Relaxed structures from a DFT study of atomic H adsorbed on Mo(110) precovered with 1.7 (Cp) per nm²

They can include metastable forms and reference structures, such as a clean host or a free molecule. Learned potentials proposed many of the starting structures, and made any amorphous part.

A slab (C15H16Mo100), relaxed in rev-vdW-DF2 with the first 50 atoms held:
131
Lattice="13.6343 0 0 -4.5448 12.8545 0 0 0 22.5" pbc="T T F"
Mo 0 0 6
Mo 2.727 0 6
Mo 5.454 0 6
Mo 8.181 0 6
Mo 10.907 0 6
Mo -0.909 2.571 6
Mo 1.818 2.571 6
Mo 4.545 2.571 6
Mo 7.272 2.571 6
Mo 9.998 2.571 6
Mo -1.818 5.142 6
Mo 0.909 5.142 6
Mo 3.636 5.142 6
Mo 6.363 5.142 6
Mo 9.089 5.142 6
Mo -2.727 7.713 6
Mo 0 7.713 6
Mo 2.727 7.713 6
Mo 5.454 7.713 6
Mo 8.181 7.713 6
Mo -3.636 10.284 6
Mo -0.909 10.284 6
Mo 1.818 10.284 6
Mo 4.545 10.284 6
Mo 7.272 10.284 6
Mo 0.909 1.286 8.226
Mo 3.636 1.286 8.226
Mo 6.363 1.286 8.226
Mo 9.089 1.286 8.226
Mo 11.816 1.286 8.226
Mo 0 3.856 8.226
Mo 2.727 3.856 8.226
Mo 5.454 3.856 8.226
Mo 8.181 3.856 8.226
Mo 10.907 3.856 8.226
Mo -0.909 6.427 8.226
Mo 1.818 6.427 8.226
Mo 4.545 6.427 8.226
Mo 7.272 6.427 8.226
Mo 9.999 6.427 8.226
Mo -1.818 8.998 8.226
Mo 0.909 8.998 8.226
Mo 3.636 8.998 8.226
Mo 6.363 8.998 8.226
Mo 9.089 8.998 8.226
Mo -2.727 11.569 8.226
Mo 0 11.569 8.226
Mo 2.727 11.569 8.226
Mo 5.454 11.569 8.226
Mo 8.181 11.569 8.226
Mo -0.008 0.025 10.43
Mo 1.823 2.566 10.436
Mo 9.983 2.555 10.438
Mo 11.807 5.134 10.411
Mo -0.015 7.702 10.443
Mo 5.455 7.701 10.435
Mo 1.82 10.292 10.434
Mo 7.291 10.294 10.444
Mo 3.644 12.827 10.439
Mo 2.72 -0.001 10.46
Mo 5.451 0.006 10.471
Mo 4.534 2.579 10.456
Mo 7.274 2.563 10.452
Mo 12.717 2.586 10.475
Mo 0.911 5.135 10.458
Mo 6.378 5.127 10.465
Mo 9.103 5.137 10.465
Mo 3.63 5.155 10.464
Mo 2.711 7.722 10.479
Mo 8.161 7.73 10.455
Mo 10.884 7.72 10.463
Mo -3.619 10.288 10.463
Mo -0.894 10.268 10.465
Mo 4.562 10.263 10.474
Mo 6.363 12.852 10.456
Mo 0.07 3.85 12.549
Mo 9.953 6.468 12.541
Mo 3.636 8.98 12.547
Mo 0.924 1.292 12.573
Mo 3.608 1.331 12.622
Mo 6.345 1.284 12.604
Mo 9.108 1.296 12.62
Mo 5.452 3.837 12.6
Mo 2.733 3.865 12.609
Mo 4.54 6.414 12.566
Mo 7.271 6.391 12.558
Mo -0.889 6.46 12.575
Mo -2.703 11.595 12.562
Mo 0.015 11.614 12.589
Mo 2.763 11.56 12.55
Mo 8.167 11.564 12.611
Mo 11.785 1.32 12.667
Mo 8.185 3.804 12.7
Mo 10.933 3.905 12.664
Mo 1.775 6.424 12.714
Mo -1.811 8.977 12.697
Mo 0.928 9.045 12.708
Mo 6.35 8.955 12.704
Mo 9.09 9.042 12.706
Mo 5.5 11.534 12.674
H 4.886 0.407 13.748
C 10.198 1.61 14.646
C 8.975 2.49 14.644
C 0.187 6.666 14.642
C -1.044 7.533 14.635
C 8.322 10.405 14.646
C 11.368 2.52 14.726
C 9.471 3.885 14.73
C 7.102 11.286 14.655
C 1.343 7.587 14.76
C -0.57 8.933 14.756
C 7.827 9.012 14.755
C 5.934 10.378 14.756
C 10.907 3.88 14.901
C 0.863 8.94 14.944
C 6.395 9.021 14.943
H 12.335 2.209 15.135
H 8.864 4.698 15.14
H 0.176 5.747 15.235
H -1.909 7.211 15.224
H 2.301 7.273 15.186
H 8.435 8.198 15.162
H -1.187 9.734 15.173
H 4.968 10.696 15.161
H 9.185 10.719 15.241
H 10.174 0.72 15.281
H 8.122 2.187 15.257
H 7.134 12.185 15.277
H 11.475 4.668 15.393
H 5.826 8.229 15.425
H 1.417 9.733 15.443

A slab (C15H16Mo100), relaxed in rev-vdW-DF2 with the first 50 atoms held:
131
Lattice="13.6343 0 0 -4.5448 12.8545 0 0 0 22.5" pbc="T T F"
Mo 0 0 6
Mo 2.727 0 6
Mo 5.454 0 6
Mo 8.181 0 6
Mo 10.907 0 6
Mo -0.909 2.571 6
Mo 1.818 2.571 6
Mo 4.545 2.571 6
Mo 7.272 2.571 6
Mo 9.998 2.571 6
Mo -1.818 5.142 6
Mo 0.909 5.142 6
Mo 3.636 5.142 6
Mo 6.363 5.142 6
Mo 9.089 5.142 6
Mo -2.727 7.713 6
Mo 0 7.713 6
Mo 2.727 7.713 6
Mo 5.454 7.713 6
Mo 8.181 7.713 6
Mo -3.636 10.284 6
Mo -0.909 10.284 6
Mo 1.818 10.284 6
Mo 4.545 10.284 6
Mo 7.272 10.284 6
Mo 0.909 1.286 8.226
Mo 3.636 1.286 8.226
Mo 6.363 1.286 8.226
Mo 9.089 1.286 8.226
Mo 11.816 1.286 8.226
Mo 0 3.856 8.226
Mo 2.727 3.856 8.226
Mo 5.454 3.856 8.226
Mo 8.181 3.856 8.226
Mo 10.907 3.856 8.226
Mo -0.909 6.427 8.226
Mo 1.818 6.427 8.226
Mo 4.545 6.427 8.226
Mo 7.272 6.427 8.226
Mo 9.999 6.427 8.226
Mo -1.818 8.998 8.226
Mo 0.909 8.998 8.226
Mo 3.636 8.998 8.226
Mo 6.363 8.998 8.226
Mo 9.089 8.998 8.226
Mo -2.727 11.569 8.226
Mo 0 11.569 8.226
Mo 2.727 11.569 8.226
Mo 5.454 11.569 8.226
Mo 8.181 11.569 8.226
Mo 4.539 2.572 10.439
Mo 9.966 2.574 10.438
Mo 11.808 5.126 10.443
Mo 6.374 5.158 10.441
Mo 2.741 7.682 10.439
Mo 8.191 7.726 10.448
Mo 4.534 10.27 10.442
Mo 9.991 10.281 10.435
Mo 2.734 0.013 10.469
Mo 10.914 0.009 10.452
Mo 1.799 2.585 10.462
Mo 7.247 2.578 10.455
Mo 12.712 2.56 10.456
Mo 3.651 5.125 10.453
Mo 9.085 5.147 10.458
Mo 0.893 5.154 10.459
Mo -2.714 7.707 10.47
Mo 0.006 7.722 10.45
Mo 5.46 7.71 10.458
Mo -0.915 10.293 10.463
Mo 1.817 10.266 10.455
Mo 7.258 10.293 10.469
Mo -4.536 12.846 10.457
Mo 0.927 12.836 10.468
Mo 3.653 12.843 10.457
Mo 6.373 1.233 12.546
Mo 9.074 1.324 12.543
Mo 1.86 6.42 12.543
Mo 0.872 1.316 12.594
Mo 3.606 1.269 12.602
Mo 11.83 1.282 12.566
Mo 2.674 3.841 12.552
Mo 10.909 3.882 12.615
Mo 7.262 6.412 12.622
Mo 0.897 9.013 12.563
Mo 3.658 9.009 12.615
Mo 9.114 9.035 12.563
Mo -1.817 9.061 12.562
Mo -2.725 11.595 12.637
Mo 0.032 11.553 12.62
Mo 8.242 11.588 12.568
Mo 5.417 3.808 12.682
Mo -0.051 3.861 12.713
Mo 8.133 3.884 12.668
Mo 4.586 6.39 12.669
Mo 10.043 6.423 12.666
Mo -0.882 6.464 12.696
Mo 6.34 9.036 12.664
Mo 2.747 11.527 12.708
Mo 5.478 11.607 12.698
H -1.266 12.461 13.75
C 12.076 4.124 14.65
C 7.363 5.25 14.642
C 6.132 6.118 14.643
C 6.88 3.849 14.733
C 10.832 4.969 14.656
C -0.418 5.068 14.75
C 4.974 5.195 14.738
C 4.706 9.296 14.657
C 3.496 10.187 14.65
C 4.005 11.577 14.75
C 11.284 6.378 14.75
C 5.884 10.191 14.752
C 5.449 3.844 14.925
C -0.919 6.412 14.935
C 5.44 11.552 14.936
H 7.494 3.035 15.131
H 4.003 5.5 15.139
H 10.654 7.18 15.149
H 12.082 3.209 15.248
H 0.551 4.774 15.164
H 2.629 9.887 15.245
H 6.85 9.866 15.151
H 3.404 12.392 15.163
H 9.997 4.632 15.276
H 8.195 5.568 15.276
H 6.154 7.01 15.275
H 4.667 8.397 15.277
H 4.884 3.043 15.397
H -0.376 7.22 15.421
H 6.019 12.334 15.422

A slab (C15H16Mo100), relaxed in rev-vdW-DF2 with the first 50 atoms held:
131
Lattice="13.6343 0 0 -4.5448 12.8545 0 0 0 22.5" pbc="T T F"
Mo 0 0 6
Mo 2.727 0 6
Mo 5.454 0 6
Mo 8.181 0 6
Mo 10.907 0 6
Mo -0.909 2.571 6
Mo 1.818 2.571 6
Mo 4.545 2.571 6
Mo 7.272 2.571 6
Mo 9.998 2.571 6
Mo -1.818 5.142 6
Mo 0.909 5.142 6
Mo 3.636 5.142 6
Mo 6.363 5.142 6
Mo 9.089 5.142 6
Mo -2.727 7.713 6
Mo 0 7.713 6
Mo 2.727 7.713 6
Mo 5.454 7.713 6
Mo 8.181 7.713 6
Mo -3.636 10.284 6
Mo -0.909 10.284 6
Mo 1.818 10.284 6
Mo 4.545 10.284 6
Mo 7.272 10.284 6
Mo 0.909 1.286 8.226
Mo 3.636 1.286 8.226
Mo 6.363 1.286 8.226
Mo 9.089 1.286 8.226
Mo 11.816 1.286 8.226
Mo 0 3.856 8.226
Mo 2.727 3.856 8.226
Mo 5.454 3.856 8.226
Mo 8.181 3.856 8.226
Mo 10.907 3.856 8.226
Mo -0.909 6.427 8.226
Mo 1.818 6.427 8.226
Mo 4.545 6.427 8.226
Mo 7.272 6.427 8.226
Mo 9.999 6.427 8.226
Mo -1.818 8.998 8.226
Mo 0.909 8.998 8.226
Mo 3.636 8.998 8.226
Mo 6.363 8.998 8.226
Mo 9.089 8.998 8.226
Mo -2.727 11.569 8.226
Mo 0 11.569 8.226
Mo 2.727 11.569 8.226
Mo 5.454 11.569 8.226
Mo 8.181 11.569 8.226
Mo 10.918 0.007 10.409
Mo -0.892 2.585 10.439
Mo 7.263 2.576 10.445
Mo 9.101 5.117 10.429
Mo 0.902 5.172 10.441
Mo 2.724 7.702 10.437
Mo 10.887 7.701 10.445
Mo -0.909 10.297 10.437
Mo 4.562 10.293 10.445
Mo 2.713 0.012 10.465
Mo 8.177 0.004 10.456
Mo 13.623 0.004 10.465
Mo 1.821 2.583 10.454
Mo 4.547 2.567 10.456
Mo 10.01 2.557 10.471
Mo -1.819 5.144 10.455
Mo 3.637 5.138 10.465
Mo 6.365 5.147 10.457
Mo -0.018 7.733 10.476
Mo 5.439 7.721 10.467
Mo 8.167 7.708 10.463
Mo -3.616 10.268 10.454
Mo 1.834 10.273 10.479
Mo 7.296 10.275 10.463
Mo 0.915 12.837 10.467
Mo 9.046 1.271 12.538
Mo 0.913 9.011 12.542
Mo 8.229 11.526 12.539
Mo 3.617 1.321 12.599
Mo 6.378 1.273 12.641
Mo -0.024 3.843 12.618
Mo 2.748 3.837 12.585
Mo 5.433 3.844 12.616
Mo 8.172 3.823 12.59
Mo 1.814 6.413 12.557
Mo 4.551 6.388 12.573
Mo 7.231 6.41 12.561
Mo 10.009 6.424 12.606
Mo 5.438 11.532 12.581
Mo -2.721 11.603 12.558
Mo 0.013 11.597 12.569
Mo 11.799 1.235 12.669
Mo 0.901 1.331 12.708
Mo 10.929 3.817 12.663
Mo -0.949 6.461 12.668
Mo 9.094 8.948 12.708
Mo -1.806 9.04 12.703
Mo 3.615 8.956 12.707
Mo 6.362 9.03 12.706
Mo 2.779 11.577 12.716
H 6.714 2.944 13.745
C 0.122 2.652 14.647
C -1.099 3.533 14.646
C 9.856 7.579 14.644
C 5.592 10.448 14.637
C 4.358 11.316 14.639
C -0.375 1.257 14.736
C 11.365 2.624 14.727
C 11.078 6.702 14.65
C -1.391 7.613 14.752
C 5.115 9.048 14.757
C 10.346 8.973 14.757
C 3.203 10.395 14.761
C 11.822 1.265 14.906
C -1.855 8.967 14.944
C 3.681 9.043 14.944
H 10.395 2.939 15.127
H 0.23 0.446 15.153
H -0.424 7.297 15.157
H 8.993 7.261 15.237
H 5.73 8.247 15.179
H 9.737 9.783 15.169
H 2.243 10.709 15.183
H 6.45 10.77 15.236
H 4.368 12.234 15.236
H 0.977 2.956 15.257
H -1.075 4.424 15.279
H 11.05 5.802 15.27
H 11.254 0.478 15.399
H 3.126 8.248 15.439
H -1.288 9.76 15.427
